Relaxed crystal structures

LaMgNi2 (Pnma), relaxed in r2SCAN:
{"group": "Pnma", "cell": {"a": 7.723, "b": 4.04, "c": 9.988}, "sites": [["La", "4c", 0.1463, 0.25, 0.1355], ["Mg", "4c", 0.4879, 0.25, 0.8935], ["Ni", "4c", 0.1571, 0.25, 0.8346], ["Ni", "4c", 0.2447, 0.25, 0.4215]]}

LaMgNi2 (Pmma), relaxed in r2SCAN:
{"group": "Pmma", "cell": {"a": 5.211, "b": 4.104, "c": 7.268}, "sites": [["La", "2f", 0.25, 0.5, 0.7331], ["Mg", "2e", 0.25, 0, 0.3262], ["Ni", "2a", 0, 0, 0], ["Ni", "2f", 0.25, 0.5, 0.0927]]}

LaMgNi2 (Pmma), relaxed in PBEsol:
{"group": "Pmma", "cell": {"a": 5.151, "b": 4.054, "c": 7.235}, "sites": [["La", "2f", 0.25, 0.5, 0.7355], ["Mg", "2e", 0.25, 0, 0.3321], ["Ni", "2a", 0, 0, 0], ["Ni", "2f", 0.25, 0.5, 0.0951]]}

MgNiIr (Imma), relaxed in r2SCAN:
{"group": "Imma", "cell": {"a": 4.794, "b": 5.112, "c": 7.076}, "sites": [["Mg", "4e", 0, 0.25, 0.6261], ["Ni", "4c", 0.25, 0.25, 0.25], ["Ir", "4a", 0, 0, 0]]}

Ni5Zn2Si (I4/mmm), relaxed in r2SCAN:
{"group": "I4/mmm", "cell": {"a": 3.671, "c": 13.079}, "sites": [["Ni", "2a", 0, 0, 0], ["Ni", "8g", 0, 0.5, 0.1183], ["Zn", "4e", 0, 0, 0.2473], ["Si", "2b", 0, 0, 0.5]]}

Ni5Zn2Si (Cmmm), relaxed in r2SCAN:
{"group": "Cmmm", "cell": {"a": 7.464, "b": 6.389, "c": 3.707}, "sites": [["Ni", "2a", 0, 0, 0], ["Ni", "4e", 0.25, 0.25, 0], ["Ni", "4j", 0, 0.2852, 0.5], ["Zn", "4h", 0.2204, 0, 0.5], ["Si", "2b", 0.5, 0, 0]]}

Ni14ZnSi (I4/mmm), relaxed in r2SCAN:
{"group": "I4/mmm", "cell": {"a": 6.968, "c": 7.001}, "sites": [["Zn", "2a", 0, 0, 0], ["Si", "2b", 0, 0, 0.5], ["Ni", "4c", 0, 0.5, 0], ["Ni", "8h", 0.2531, 0.2531, 0], ["Ni", "16n", 0, 0.2513, 0.2532]]}
